Relaxed structures from a DFT study of a vacancy of Ti in TiO2 (I41/amd)

They can include metastable forms, forms that only their symmetry keeps from distorting, and reference structures, such as a clean host or a free molecule. Many lattices were held, and may come from another functional. Learned potentials proposed many of the starting structures, and made any amorphous part.

A supercell with the defect (108 O and 53 Ti atoms, charge -3, net moment 1 μB), relaxed in HSE06:
161
Lattice="-3.7775 7.5551 9.5809 -7.5551 3.7775 -9.5809 -13.2214 -1.8888 4.7904" pbc="T T T"
O -15.105 2.824 -6.409
O -11.34 2.837 -6.402
O -7.557 2.829 -6.391
Ti -13.219 2.839 -5.986
Ti -9.444 2.815 -5.968
Ti -5.676 2.826 -5.993
O -13.212 4.724 -5.566
O -9.464 4.733 -5.569
O -16.999 2.825 -4.007
O -13.232 2.837 -4.01
O -5.699 2.829 -4.021
O -9.46 2.864 -3.998
O -9.457 6.628 -4.016
Ti -17.018 4.729 -3.587
Ti -13.233 4.723 -3.585
Ti -9.47 4.721 -3.599
O -15.112 4.728 -3.176
O -11.35 4.739 -3.17
O -7.589 4.734 -3.193
O -17.005 0.911 -1.617
O -9.433 0.916 -1.596
O -5.657 0.924 -1.621
O -1.897 0.915 -1.611
O -13.228 0.978 -1.606
O -20.777 4.682 -1.57
O -13.231 4.683 -1.611
O -9.449 4.746 -1.615
O -5.705 4.728 -1.645
O -17.008 4.755 -1.627
O -13.223 8.471 -1.613
O -9.444 8.482 -1.617
Ti -7.557 0.946 -1.203
Ti -3.772 0.939 -1.194
Ti -15.115 0.994 -1.19
Ti -11.33 1.002 -1.187
Ti -18.941 4.72 -1.223
Ti -15.132 4.679 -1.2
Ti -11.334 4.689 -1.187
Ti -7.552 4.728 -1.205
Ti -11.334 8.492 -1.178
O -15.224 2.832 -0.854
O -18.88 2.827 -0.801
O -11.228 2.83 -0.848
O -7.54 2.832 -0.796
O -3.796 2.823 -0.781
O -18.903 6.619 -0.79
O -15.11 6.596 -0.764
O -11.336 6.582 -0.762
O -7.553 6.618 -0.783
O -11.337 10.333 -0.762
O -7.513 0.941 0.775
O -3.764 0.932 0.778
O -15.072 0.967 0.797
O -11.369 0.969 0.804
O -18.924 4.728 0.763
O -15.079 4.697 0.794
O -11.374 4.688 0.799
O -7.51 4.728 0.766
O -15.122 8.486 0.786
O -11.327 8.455 0.793
Ti -18.937 2.838 1.175
O -13.22 2.832 1.179
Ti -7.492 2.829 1.188
Ti -3.738 2.837 1.194
Ti -22.674 6.612 1.181
Ti -18.885 6.61 1.182
Ti -15.088 6.599 1.208
Ti -11.347 6.606 1.207
Ti -7.544 6.608 1.202
Ti -15.1 10.379 1.198
Ti -11.341 10.402 1.194
Ti -15.196 2.834 1.303
Ti -11.241 2.833 1.306
O -17.082 2.833 1.553
O -9.352 2.834 1.557
O -5.625 2.831 1.606
O -20.782 6.621 1.612
O -17.004 6.585 1.609
O -13.226 6.603 1.619
O -9.437 6.571 1.616
O -13.233 10.35 1.624
O -15.23 2.838 3.102
O -11.206 2.835 3.107
O -11.319 -0.969 3.183
O -7.503 2.839 3.153
O -3.763 2.849 3.169
O -18.893 6.62 3.164
O -15.126 6.628 3.178
O -11.321 6.622 3.185
O -7.545 6.624 3.171
Ti -13.219 -0.899 3.644
Ti -9.449 -0.939 3.594
Ti -16.98 2.834 3.576
Ti -9.457 2.833 3.576
Ti -5.652 2.845 3.594
Ti -1.855 2.831 3.584
Ti -20.784 6.612 3.582
Ti -17.002 6.609 3.589
Ti -13.222 6.555 3.642
Ti -9.445 6.603 3.59
Ti -5.649 6.636 3.597
O -9.412 0.934 4.011
O -17.027 4.735 4.014
O -9.407 4.73 4.016
O -5.653 4.733 4.019
O -20.771 8.493 4.013
O -17.004 8.504 4.017
O -13.227 8.536 4.031
O -9.435 8.493 4.011
O -13.223 0.844 4.059
O -13.228 4.815 4.066
O -13.224 -1.019 5.614
O -16.985 2.838 5.568
O -9.447 2.834 5.57
O -5.669 2.837 5.572
O -20.777 6.605 5.568
O -16.999 6.62 5.573
O -9.439 6.615 5.576
O -5.67 6.616 5.581
O -13.221 6.676 5.616
Ti -13.221 1.047 5.869
O -13.222 2.835 5.912
Ti -13.223 4.62 5.877
Ti -16.978 4.717 5.992
Ti -9.452 4.717 5.993
Ti -5.665 4.725 5.995
Ti -20.78 8.492 5.993
Ti -16.997 8.496 5.995
Ti -13.222 8.474 5.992
Ti -9.437 8.499 5.988
O -15.106 0.919 6.398
O -11.33 0.918 6.392
O -18.882 4.732 6.411
O -11.324 4.749 6.405
O -7.551 4.723 6.41
O -3.78 4.728 6.407
O -15.116 4.756 6.41
O -22.661 8.469 6.408
O -18.888 8.493 6.409
O -15.121 8.521 6.421
O -11.324 8.526 6.412
O -7.55 8.529 6.401
O -16.999 4.732 7.967
O -9.438 4.706 7.963
O -13.221 4.783 8.02
Ti -11.377 4.73 8.361
Ti -7.571 4.696 8.386
Ti -15.068 4.755 8.378
O -15.096 2.851 8.799
O -18.881 6.619 8.82
O -15.127 6.63 8.824
O -11.306 6.612 8.805
O -7.556 6.595 8.806
O -15.112 4.733 10.37
O -11.331 4.723 10.364
Ti -18.866 6.616 10.789
Ti -15.128 6.613 10.783
Ti -11.328 6.604 10.776
O -16.998 6.61 11.2
O -13.218 6.637 11.193
O -9.44 6.605 11.199
